Hexagonal VGa2P3 from first principles

This crystal was modelled from VAl2P3 (P-6m2; itself a randomly generated crystal) by replacing Al by Ga.

Method
The geometry is from PBE+D3(BJ) (VASP, 500 eV cutoff) under symmetry constraints.

Computing times, on virtual CPUs of a shared server
Method | k-points | One run
PBE+D3(BJ) (VASP) | 10×10×4 | 2.2 min on 1 CPU
One run is the wall time to compute the 6-atom cell from scratch, at fixed geometry with those k-points, plus any analysis of its bands, orbitals and charges, which differs between methods.

A machine-learned potential finds that this structure, once disturbed, distorts and gains at least 136 meV per atom. The density of states is a broadened average over interpolated bands, and can be 20% or more from the value at the Fermi level itself. The formation energy's elemental references include orthorhombic P. Bulk VGa2P3 was computed with parallel spins. At its relaxed geometry under PBE+D3(BJ), the lower of two antiparallel starts ends within 15 meV per magnetic atom, so the true order is left open.

Structure
The crystal is hexagonal (P-6m2). Its primitive cell in extended XYZ format, in Å:
6
Lattice="3.9842 0 0 -1.9921 3.4504 0 0 0 9.1047" pbc="T T T"
Ga 0 2.3 2.097
Ga 0 2.3 7.008
P 1.992 1.15 1.741
P 0 2.3 4.552
P 1.992 1.15 7.363
V 1.992 1.15 4.552

Properties
Method | Formation energy (eV/atom) | Spin moment per atom (μB) | Volume per atom (Å³) | Density of states at E_F (states/eV per atom)
PBE+D3(BJ) | −0.005 | 0.30 | 20.86 | 0.33

It has no band gap in PBE+D3(BJ), and the states at the Fermi level are mainly V d.